Relaxed structures: F-43m NbRuSb(110) on P-43m Cu3TaS4(110)

3 cells of NbRuSb(110) on 2 of Cu3TaS4(110), with [1-1-2] along [1-10]; the film is strained by +2.3% and +2.3% in the plane and −2.2% along its normal. The learned potential PET-MAD placed the film on the substrate, for up to three pairs of terminations. DFT then relaxed up to 6 Å on each side of the interface, with the rest of the substrate held and the rest of the film rigid, and the same atoms of each slab alone.

The interface (30 Cu, 33 Nb, 33 Ru, 40 S, 33 Sb and 10 Ta atoms), relaxed in r2SCAN+rVV10:
179
Lattice="0 7.7047 0 -10.8961 0 0 0 0 56" pbc="T T F"
S -6.725 4.212 7.208
S -1.277 4.212 7.208
Cu -7.927 6 7.659
Cu -2.478 6 7.659
Ta -8.155 3.852 9.023
Ta -2.707 3.852 9.023
S -9.53 2.035 9.067
S -4.082 2.035 9.067
Cu -10.88 3.923 9.122
Cu -5.432 3.923 9.122
S -9.494 5.798 9.209
S -4.046 5.798 9.209
S -6.86 3.804 10.939
S -1.412 3.804 10.939
Cu -8.243 1.918 10.984
Cu -2.795 1.918 10.984
Cu -8.118 5.724 11.06
Cu -2.67 5.724 11.06
S -6.843 7.703 11.059
S -1.395 7.703 11.059
Ta -8.172 0 12.938
Cu -5.448 0 12.938
Ta -2.724 0 12.938
Cu 0 0 12.938
S -9.505 1.885 12.938
S -4.057 1.885 12.938
S -9.505 5.819 12.938
S -4.057 5.819 12.938
S -6.839 0 14.824
S -1.391 0 14.824
Cu -8.172 1.926 14.864
Cu -2.724 1.926 14.864
S -6.839 3.852 14.905
S -1.391 3.852 14.905
Cu -8.172 5.779 14.864
Cu -2.724 5.779 14.864
S -9.505 1.967 16.791
S -4.057 1.967 16.791
Ta -8.172 3.852 16.791
Cu -5.448 3.852 16.791
Ta -2.724 3.852 16.791
Cu 0 3.852 16.791
S -9.505 5.738 16.791
S -4.057 5.738 16.791
Cu -8.172 1.926 18.717
Cu -2.724 1.926 18.717
S -6.839 3.852 18.676
S -1.391 3.852 18.676
Cu -8.172 5.779 18.717
Cu -2.724 5.779 18.717
S -6.839 0 18.757
S -1.391 0 18.757
Ta -8.172 0 20.643
Cu -5.448 0 20.643
Ta -2.724 0 20.643
Cu 0 0 20.643
S -9.505 1.885 20.643
S -4.057 1.885 20.643
S -9.505 5.819 20.643
S -4.057 5.819 20.643
Cu -8.067 1.942 22.436
S -6.836 0.021 22.523
S -1.412 0.03 22.543
Cu -2.676 2.019 22.575
Cu -8.25 5.824 22.603
Cu -2.738 5.768 22.595
S -1.427 3.905 22.896
S -7.62 3.817 23.453
Cu -5.556 3.938 24.008
S -4.341 2.064 24.12
S -4.345 5.793 24.262
S -9.681 6.255 24.331
Ta -3.033 3.941 24.691
Cu -0.189 4.497 24.673
Cu -9.904 0.51 25.268
Ta -8.403 4.691 25.623
Cu -4.216 0.464 25.668
S -9.836 2.708 25.748
S -6.423 0.041 25.909
S -1.81 5.346 26.252
Sb -2.392 1.135 27.343
Sb -5.992 3.576 27.309
Nb -4.308 6.257 27.401
Nb -7.853 1.21 27.471
Nb -0.456 3.715 27.526
Ru -3.232 3.76 27.469
Ru -7.06 6.045 27.456
Ru -10.568 1.126 27.64
Sb -9.693 6.311 27.622
Ru -6.971 2.318 29.546
Nb -4.223 2.373 29.489
Ru -3.38 7.486 29.506
Nb -7.863 4.861 29.599
Sb -2.418 4.976 29.639
Sb -6.059 7.481 29.561
Nb -0.637 7.526 29.578
Sb -9.656 2.384 29.706
Ru -10.611 4.881 29.653
Nb -7.866 1.047 31.733
Sb -2.443 1.082 31.691
Sb -6.034 3.643 31.704
Ru -3.355 3.62 31.719
Sb -9.668 6.238 31.732
Ru -6.961 6.194 31.712
Nb -4.25 6.2 31.706
Ru -10.63 1.048 31.758
Nb -0.636 3.615 31.754
Ru -6.979 2.332 33.844
Nb -4.248 2.342 33.843
Sb -9.674 2.371 33.844
Ru -10.611 4.9 33.844
Nb -7.88 4.91 33.843
Sb -2.41 4.939 33.844
Sb -6.042 7.508 33.844
Ru -3.347 7.468 33.844
Nb -0.616 7.478 33.843
Ru -10.611 1.048 35.972
Nb -7.88 1.058 35.971
Sb -2.41 1.087 35.972
Ru -3.347 3.616 35.972
Nb -0.616 3.626 35.971
Sb -6.042 3.655 35.972
Sb -9.674 6.224 35.972
Ru -6.979 6.184 35.972
Nb -4.248 6.194 35.971
Ru -6.979 2.332 38.099
Nb -4.248 2.342 38.098
Sb -9.674 2.371 38.099
Ru -10.611 4.9 38.099
Nb -7.88 4.91 38.098
Sb -2.41 4.939 38.099
Sb -6.042 7.508 38.099
Ru -3.347 7.468 38.099
Nb -0.616 7.478 38.098
Ru -10.611 1.048 40.226
Nb -7.88 1.058 40.225
Sb -2.41 1.087 40.226
Ru -3.347 3.616 40.226
Nb -0.616 3.626 40.225
Sb -6.042 3.655 40.226
Sb -9.674 6.224 40.226
Ru -6.979 6.184 40.226
Nb -4.248 6.194 40.225
Ru -6.979 2.332 42.354
Nb -4.248 2.342 42.353
Sb -9.674 2.371 42.354
Ru -10.611 4.9 42.354
Nb -7.88 4.91 42.353
Sb -2.41 4.939 42.354
Sb -6.042 7.508 42.354
Ru -3.347 7.468 42.354
Nb -0.616 7.478 42.353
Ru -10.611 1.043 44.45
Nb -7.889 1.043 44.448
Ru -3.347 3.611 44.45
Nb -0.625 3.611 44.448
Ru -6.979 6.18 44.45
Nb -4.257 6.179 44.448
Sb -2.415 1.079 44.498
Sb -6.047 3.647 44.498
Sb -9.679 6.215 44.498
Sb -9.66 2.389 46.535
Sb -2.396 4.957 46.535
Sb -6.028 7.526 46.535
Ru -7.01 2.285 46.615
Ru -10.642 4.853 46.615
Ru -3.378 7.421 46.615
Nb -4.228 2.358 46.674
Nb -7.86 4.926 46.674
Nb -0.596 7.494 46.674
Ru -10.591 1.066 48.543
Ru -3.327 3.634 48.543
Ru -6.959 6.202 48.543
Nb -7.922 0.994 48.57
Nb -0.658 3.562 48.57
Nb -4.29 6.13 48.57
Sb -2.453 1.017 48.857
Sb -6.085 3.585 48.857
Sb -9.717 6.153 48.857

The strained slab of F-43m NbRuSb(110) alone (33 Nb, 33 Ru and 33 Sb atoms), relaxed in r2SCAN+rVV10:
99
Lattice="0 7.7047 0 -10.8961 0 0 0 0 34.56" pbc="T T F"
Sb -2.358 0.912 6.474
Sb -5.99 3.48 6.474
Sb -9.622 6.048 6.474
Ru -10.446 1.028 6.824
Nb -7.755 0.969 6.803
Nb -0.491 3.537 6.803
Ru -3.182 3.596 6.824
Nb -4.123 6.106 6.803
Ru -6.814 6.164 6.824
Nb -4.079 2.335 8.699
Nb -7.711 4.903 8.699
Nb -0.447 7.471 8.699
Ru -6.864 2.249 8.751
Sb -9.511 2.351 8.842
Ru -10.496 4.818 8.751
Sb -2.247 4.92 8.842
Ru -3.232 7.386 8.751
Sb -5.879 7.488 8.842
Ru -10.467 1.006 10.923
Nb -7.745 0.993 10.928
Sb -2.274 1.033 10.881
Sb -5.906 3.602 10.881
Ru -3.203 3.574 10.923
Nb -0.481 3.561 10.928
Ru -6.835 6.142 10.923
Nb -4.113 6.129 10.928
Sb -9.538 6.17 10.881
Sb -9.53 2.325 13.028
Ru -6.835 2.286 13.028
Nb -4.104 2.295 13.027
Ru -10.467 4.854 13.028
Nb -7.736 4.864 13.027
Sb -2.266 4.893 13.028
Ru -3.203 7.422 13.028
Nb -0.471 7.432 13.027
Sb -5.898 7.461 13.028
Ru -10.467 1.002 15.156
Nb -7.736 1.011 15.155
Sb -2.266 1.041 15.156
Sb -5.898 3.609 15.156
Ru -3.203 3.57 15.156
Nb -0.471 3.579 15.155
Ru -6.835 6.138 15.156
Nb -4.104 6.148 15.155
Sb -9.53 6.177 15.156
Sb -9.53 2.325 17.283
Ru -6.835 2.286 17.283
Nb -4.104 2.295 17.282
Ru -10.467 4.854 17.283
Nb -7.736 4.864 17.282
Sb -2.266 4.893 17.283
Ru -3.203 7.422 17.283
Nb -0.471 7.432 17.282
Sb -5.898 7.461 17.283
Ru -10.467 1.002 19.41
Nb -7.736 1.011 19.409
Sb -2.266 1.041 19.41
Sb -5.898 3.609 19.41
Ru -3.203 3.57 19.41
Nb -0.471 3.579 19.409
Ru -6.835 6.138 19.41
Nb -4.104 6.148 19.409
Sb -9.53 6.177 19.41
Sb -9.53 2.325 21.538
Ru -6.835 2.286 21.538
Nb -4.104 2.295 21.537
Ru -10.467 4.854 21.538
Nb -7.736 4.864 21.537
Sb -2.266 4.893 21.538
Ru -3.203 7.422 21.538
Nb -0.471 7.432 21.537
Sb -5.898 7.461 21.538
Ru -10.467 0.997 23.634
Nb -7.745 0.996 23.633
Ru -3.203 3.565 23.634
Nb -0.481 3.565 23.633
Ru -6.835 6.133 23.634
Nb -4.113 6.133 23.633
Sb -2.271 1.032 23.683
Sb -5.902 3.6 23.683
Sb -9.535 6.169 23.683
Sb -9.516 2.343 25.719
Sb -2.252 4.911 25.719
Sb -5.884 7.479 25.719
Ru -6.866 2.238 25.799
Ru -10.498 4.807 25.799
Ru -3.234 7.375 25.799
Nb -4.084 2.312 25.858
Nb -7.716 4.88 25.858
Nb -0.452 7.448 25.858
Ru -10.447 1.019 27.727
Ru -3.183 3.587 27.727
Ru -6.815 6.156 27.727
Nb -7.778 0.947 27.754
Nb -0.514 3.516 27.754
Nb -4.146 6.084 27.754
Sb -2.309 0.97 28.041
Sb -5.941 3.538 28.041
Sb -9.573 6.107 28.041
